Relaxed structures: P63/mmc InSe(0001) on P4mm BaTiO3(100)

6 cells of InSe(0001) on 5 of BaTiO3(100), with [11-20] along [010]; the film is strained by −1.2% and −3.5% in the plane and +1.6% along its normal. The learned potential PET-MAD placed the film on the substrate, for up to three pairs of terminations. DFT then relaxed up to 6 Å on each side of the interface, with the rest of the substrate held and the rest of the film rigid, and the same atoms of each slab alone.

The interface (25 Ba, 36 In, 75 O, 36 Se and 25 Ti atoms), relaxed in r2SCAN+rVV10:
197
Lattice="3.9762 0 0 0 20.1895 0 0 0 57.6" pbc="T T F"
O 0.096 1.929 6.917
O 2.035 3.887 6.939
O 0.096 5.967 6.917
O 2.035 7.925 6.939
O 0.096 10.005 6.917
O 2.035 11.963 6.939
O 0.096 14.043 6.917
O 2.035 16.001 6.939
O 0.096 18.081 6.917
O 2.035 20.039 6.939
Ti 1.912 2.096 7.049
Ti 1.912 6.134 7.049
Ti 1.912 10.172 7.049
Ti 1.912 14.21 7.049
Ti 1.912 18.248 7.049
Ba 3.957 0.009 8.85
Ba 3.957 4.047 8.85
Ba 3.957 8.085 8.85
Ba 3.957 12.122 8.85
Ba 3.957 16.16 8.85
O 2.011 1.966 8.929
O 2.011 6.004 8.929
O 2.011 10.042 8.929
O 2.011 14.08 8.929
O 2.011 18.118 8.929
O 0.048 1.962 10.916
Ti 1.919 2.101 10.934
O 2.007 3.935 10.919
O 0.048 6 10.916
Ti 1.919 6.139 10.934
O 2.007 7.973 10.919
O 0.048 10.038 10.916
Ti 1.919 10.177 10.934
O 2.007 12.011 10.919
O 0.048 14.076 10.916
Ti 1.919 14.215 10.934
O 2.007 16.049 10.919
O 0.048 18.114 10.916
Ti 1.919 18.253 10.934
O 2.007 20.087 10.919
Ba 0 0.013 12.902
O 1.988 1.974 12.902
Ba 0 4.051 12.902
O 1.988 6.012 12.902
Ba 0 8.088 12.902
O 1.988 10.05 12.902
Ba 0 12.126 12.902
O 1.988 14.088 12.902
Ba 0 16.164 12.902
O 1.988 18.126 12.902
O 0 1.974 14.89
Ti 1.988 2.087 14.89
O 1.988 3.953 14.89
O 0 6.012 14.89
Ti 1.988 6.125 14.89
O 1.988 7.991 14.89
O 0 10.05 14.89
Ti 1.988 10.163 14.89
O 1.988 12.029 14.89
O 0 14.088 14.89
Ti 1.988 14.201 14.89
O 1.988 16.067 14.89
O 0 18.126 14.89
Ti 1.988 18.239 14.89
O 1.988 20.105 14.89
Ba 0 0.013 16.878
O 1.988 1.974 16.878
Ba 0 4.051 16.878
O 1.988 6.012 16.878
Ba 0 8.088 16.878
O 1.988 10.05 16.878
Ba 0 12.126 16.878
O 1.988 14.088 16.878
Ba 0 16.164 16.878
O 1.988 18.126 16.878
O 0 1.974 18.866
Ti 1.988 2.087 18.866
O 1.988 3.953 18.866
O 0 6.012 18.866
Ti 1.988 6.125 18.866
O 1.988 7.991 18.866
O 0 10.05 18.866
Ti 1.988 10.163 18.866
O 1.988 12.029 18.866
O 0 14.088 18.866
Ti 1.988 14.201 18.866
O 1.988 16.067 18.866
O 0 18.126 18.866
Ti 1.988 18.239 18.866
O 1.988 20.105 18.866
Ba 0.002 0.009 20.834
O 1.986 1.97 20.829
Ba 0.001 4.049 20.831
O 1.99 6.016 20.83
Ba 3.976 8.088 20.834
O 1.988 10.051 20.832
Ba 0.001 12.12 20.834
O 1.988 14.087 20.832
Ba 0.001 16.165 20.833
O 1.986 18.126 20.832
O 3.97 1.978 22.859
Ti 2.002 2.066 22.888
O 1.989 3.971 22.855
O 0.004 6.034 22.857
Ti 1.984 6.117 22.888
O 1.988 8.018 22.872
Ti 1.989 10.145 22.896
O 3.975 10.062 22.868
O 1.988 12.049 22.868
O 0 14.1 22.857
Ti 1.992 14.185 22.882
O 1.988 16.087 22.867
O 3.971 18.137 22.866
Ti 1.996 18.224 22.895
O 1.986 20.124 22.871
Ba 0.006 4.053 24.715
Ba 0.003 12.132 24.745
Ba 0.002 16.166 24.743
Ba 0.001 0.014 24.762
O 1.985 1.976 24.771
O 1.993 6.01 24.77
Ba 3.972 8.097 24.763
O 1.985 10.048 24.781
O 1.992 14.086 24.768
O 1.984 18.126 24.778
Se 1.795 14.11 28.043
Se 1.805 0.642 28.075
Se 1.804 7.389 28.064
Se 3.784 10.75 28.102
Se 3.783 17.474 28.11
Se 3.779 4.019 28.172
In 1.791 2.879 29.444
In 3.792 6.32 29.428
In 1.795 9.647 29.416
In 3.786 13.037 29.415
In 1.794 16.351 29.421
In 3.794 19.739 29.429
In 1.798 2.913 32.212
In 3.786 6.288 32.207
In 1.798 9.65 32.198
In 3.785 13.013 32.198
In 1.798 16.374 32.2
In 3.786 19.739 32.207
Se 1.798 0.652 33.517
Se 3.786 4.017 33.517
Se 1.798 7.382 33.517
Se 3.786 10.747 33.517
Se 1.798 14.111 33.517
Se 3.786 17.476 33.517
Se 1.8 2.918 36.679
Se 3.789 6.282 36.679
Se 1.8 9.648 36.679
Se 3.789 13.012 36.679
Se 1.8 16.377 36.679
Se 3.789 19.742 36.679
In 1.8 0.655 38.001
In 3.789 4.02 38.001
In 1.8 7.385 38.001
In 3.789 10.75 38.001
In 1.8 14.115 38.001
In 3.789 17.48 38.001
In 1.797 0.65 40.789
In 3.785 4.015 40.789
In 1.797 7.38 40.789
In 3.785 10.745 40.789
In 1.797 14.11 40.789
In 3.785 17.475 40.789
Se 1.798 2.914 42.109
Se 3.786 6.279 42.109
Se 1.798 9.644 42.109
Se 3.786 13.009 42.109
Se 1.798 16.374 42.109
Se 3.786 19.739 42.109
Se 1.796 0.645 45.272
Se 3.784 4.01 45.272
Se 1.796 7.375 45.272
Se 3.784 10.739 45.272
Se 1.796 14.104 45.272
Se 3.784 17.469 45.272
In 1.796 2.908 46.589
In 3.784 6.273 46.589
In 1.796 9.638 46.589
In 3.784 13.002 46.589
In 1.796 16.367 46.589
In 3.784 19.732 46.589
In 1.799 2.921 49.372
In 3.787 6.286 49.372
In 1.799 9.651 49.372
In 3.787 13.016 49.372
In 1.799 16.381 49.372
In 3.787 19.746 49.372
Se 1.799 0.653 50.69
Se 3.787 4.018 50.69
Se 1.799 7.383 50.69
Se 3.787 10.748 50.69
Se 1.799 14.113 50.69
Se 3.787 17.478 50.69

The strained slab of P63/mmc InSe(0001) alone (36 In and 36 Se atoms), relaxed in r2SCAN+rVV10:
72
Lattice="3.9762 0 0 0 20.1895 0 0 0 35.84" pbc="T T F"
Se 1.803 0.666 6.623
Se 3.791 4.03 6.622
Se 1.802 7.394 6.622
Se 3.791 10.759 6.622
Se 1.804 14.125 6.622
Se 3.79 17.49 6.622
In 1.803 2.931 7.942
In 3.79 6.294 7.943
In 1.802 9.658 7.943
In 3.791 13.024 7.942
In 1.802 16.389 7.942
In 3.79 19.754 7.943
In 1.799 2.927 10.727
In 3.787 6.291 10.728
In 1.798 9.657 10.728
In 3.786 13.021 10.728
In 1.798 16.386 10.728
In 3.785 19.751 10.728
Se 1.798 0.662 12.045
Se 3.786 4.027 12.045
Se 1.798 7.392 12.045
Se 3.786 10.757 12.045
Se 1.798 14.122 12.045
Se 3.786 17.487 12.045
Se 1.8 2.928 15.208
Se 3.789 6.293 15.208
Se 1.8 9.658 15.208
Se 3.789 13.023 15.208
Se 1.8 16.388 15.208
Se 3.789 19.753 15.208
In 1.8 0.666 16.529
In 3.789 4.031 16.529
In 1.8 7.396 16.529
In 3.789 10.76 16.529
In 1.8 14.125 16.529
In 3.789 17.49 16.529
In 1.797 0.661 19.318
In 3.785 4.026 19.318
In 1.797 7.391 19.318
In 3.785 10.756 19.318
In 1.797 14.121 19.318
In 3.785 17.486 19.318
Se 1.798 2.925 20.638
Se 3.786 6.29 20.638
Se 1.798 9.655 20.638
Se 3.786 13.02 20.638
Se 1.798 16.385 20.638
Se 3.786 19.75 20.638
Se 1.796 0.655 23.8
Se 3.784 4.02 23.8
Se 1.796 7.385 23.8
Se 3.784 10.75 23.8
Se 1.796 14.115 23.8
Se 3.784 17.48 23.8
In 1.796 2.918 25.118
In 3.784 6.283 25.118
In 1.796 9.648 25.118
In 3.784 13.013 25.118
In 1.796 16.378 25.118
In 3.784 19.743 25.118
In 1.799 2.932 27.901
In 3.787 6.297 27.901
In 1.799 9.662 27.901
In 3.787 13.027 27.901
In 1.799 16.392 27.901
In 3.787 19.756 27.901
Se 1.799 0.664 29.218
Se 3.787 4.029 29.218
Se 1.799 7.394 29.218
Se 3.787 10.759 29.218
Se 1.799 14.124 29.218
Se 3.787 17.488 29.218

The interface (25 Ba, 36 In, 75 O, 36 Se and 25 Ti atoms), relaxed in r2SCAN+rVV10:
197
Lattice="3.9762 0 0 0 20.1895 0 0 0 57.6" pbc="T T F"
Ba 0.01 0.02 7.135
O 1.981 1.968 7.09
Ba 0.01 4.058 7.135
O 1.981 6.006 7.09
Ba 0.01 8.096 7.135
O 1.981 10.044 7.09
Ba 0.01 12.134 7.135
O 1.981 14.082 7.09
Ba 0.01 16.172 7.135
O 1.981 18.119 7.09
O 3.968 1.98 9
Ti 2.004 2.074 8.983
O 1.986 3.969 8.993
O 3.968 6.018 9
Ti 2.004 6.112 8.983
O 1.986 8.007 8.993
O 3.968 10.056 9
Ti 2.004 10.15 8.983
O 1.986 12.045 8.993
O 3.968 14.093 9
Ti 2.004 14.188 8.983
O 1.986 16.083 8.993
O 3.968 18.131 9
Ti 2.004 18.226 8.983
O 1.986 20.12 8.993
Ba 0.004 0.014 11.04
O 1.986 1.972 11.03
Ba 0.004 4.052 11.04
O 1.986 6.01 11.03
Ba 0.004 8.089 11.04
O 1.986 10.048 11.03
Ba 0.004 12.127 11.04
O 1.986 14.086 11.03
Ba 0.004 16.165 11.04
O 1.986 18.124 11.03
O 0 1.974 13
Ti 1.988 2.087 13
O 1.988 3.953 13
O 0 6.012 13
Ti 1.988 6.125 13
O 1.988 7.991 13
O 0 10.05 13
Ti 1.988 10.163 13
O 1.988 12.029 13
O 0 14.088 13
Ti 1.988 14.201 13
O 1.988 16.067 13
O 0 18.126 13
Ti 1.988 18.239 13
O 1.988 20.105 13
Ba 0 0.013 14.989
O 1.988 1.974 14.989
Ba 0 4.051 14.989
O 1.988 6.012 14.989
Ba 0 8.088 14.989
O 1.988 10.05 14.989
Ba 0 12.126 14.989
O 1.988 14.088 14.989
Ba 0 16.164 14.989
O 1.988 18.126 14.989
O 0 1.974 16.977
Ti 1.988 2.087 16.977
O 1.988 3.953 16.977
O 0 6.012 16.977
Ti 1.988 6.125 16.977
O 1.988 7.991 16.977
O 0 10.05 16.977
Ti 1.988 10.163 16.977
O 1.988 12.029 16.977
O 0 14.088 16.977
Ti 1.988 14.201 16.977
O 1.988 16.067 16.977
O 0 18.126 16.977
Ti 1.988 18.239 16.977
O 1.988 20.105 16.977
Ba 0 0.013 18.965
O 1.988 1.974 18.965
Ba 0 4.051 18.965
O 1.988 6.012 18.965
Ba 0 8.088 18.965
O 1.988 10.05 18.965
Ba 0 12.126 18.965
O 1.988 14.088 18.965
Ba 0 16.164 18.965
O 1.988 18.126 18.965
Ti 1.925 2.087 20.932
O 2.007 3.929 20.95
O 0.044 6.014 20.941
Ti 1.923 6.152 20.932
O 2.006 7.988 20.946
Ti 1.923 10.17 20.944
O 2.003 12.006 20.944
O 0.04 14.086 20.934
Ti 1.922 14.222 20.93
O 2.005 16.064 20.948
Ti 1.927 18.251 20.95
O 0.049 1.96 20.953
O 0.042 10.038 20.956
O 0.047 18.127 20.958
O 2.012 20.093 20.954
O 2.018 1.944 22.95
O 2.012 6.025 22.921
O 2.005 14.066 22.902
Ba 3.962 4.047 22.984
Ba 3.957 8.106 23.043
O 2.009 10.048 22.97
Ba 3.949 12.106 22.993
Ba 3.963 16.165 23.025
O 1.999 18.124 22.966
Ba 0.015 20.184 23.05
Ti 1.921 2.125 24.813
O 2.029 3.917 24.842
Ti 1.913 6.126 24.792
O 0.058 14.037 24.831
Ti 1.893 14.182 24.774
O 0.089 1.964 24.948
O 0.082 5.949 24.897
O 2.029 7.914 24.943
Ti 1.903 10.206 24.876
O 2.019 12.003 24.93
O 1.993 15.969 24.904
Ti 2.095 18.241 24.868
O 0.091 10.028 24.976
O 3.928 18.072 24.968
O 2.008 20.033 24.966
Se 0.136 0.349 27.9
Se 0.144 7.048 27.906
Se 2.133 10.413 27.908
Se 0.153 13.808 27.925
Se 2.118 17.227 27.881
Se 2.135 3.683 27.953
In 2.132 5.966 29.249
In 0.147 9.296 29.22
In 2.137 12.694 29.234
In 0.135 16.108 29.191
In 2.124 19.478 29.24
In 0.146 2.582 29.257
In 0.144 2.607 32.02
In 2.132 5.969 32.021
In 0.143 9.338 32.008
In 2.134 12.698 32.017
In 0.143 16.08 31.997
In 2.132 19.439 32.013
Se 0.144 0.344 33.33
Se 2.132 3.709 33.33
Se 0.144 7.074 33.33
Se 2.132 10.438 33.33
Se 0.144 13.803 33.33
Se 2.132 17.168 33.33
Se 0.147 2.61 36.492
Se 2.135 5.975 36.492
Se 0.147 9.339 36.492
Se 2.135 12.704 36.492
Se 0.147 16.069 36.492
Se 2.135 19.434 36.492
In 0.147 0.347 37.813
In 2.135 3.712 37.813
In 0.147 7.077 37.813
In 2.135 10.442 37.813
In 0.147 13.807 37.813
In 2.135 17.172 37.813
In 0.143 0.342 40.602
In 2.131 3.707 40.602
In 0.143 7.072 40.602
In 2.131 10.437 40.602
In 0.143 13.802 40.602
In 2.131 17.167 40.602
Se 0.144 2.606 41.922
Se 2.132 5.971 41.922
Se 0.144 9.336 41.922
Se 2.132 12.701 41.922
Se 0.144 16.066 41.922
Se 2.132 19.431 41.922
Se 0.142 0.337 45.084
Se 2.13 3.702 45.084
Se 0.142 7.066 45.084
Se 2.13 10.431 45.084
Se 0.142 13.796 45.084
Se 2.13 17.161 45.084
In 0.142 2.6 46.402
In 2.13 5.965 46.402
In 0.142 9.33 46.402
In 2.13 12.694 46.402
In 0.142 16.059 46.402
In 2.13 19.424 46.402
In 0.145 2.613 49.185
In 2.133 5.978 49.185
In 0.145 9.343 49.185
In 2.133 12.708 49.185
In 0.145 16.073 49.185
In 2.133 19.438 49.185
Se 0.145 0.345 50.503
Se 2.133 3.71 50.503
Se 0.145 7.075 50.503
Se 2.133 10.44 50.503
Se 0.145 13.805 50.503
Se 2.133 17.17 50.503
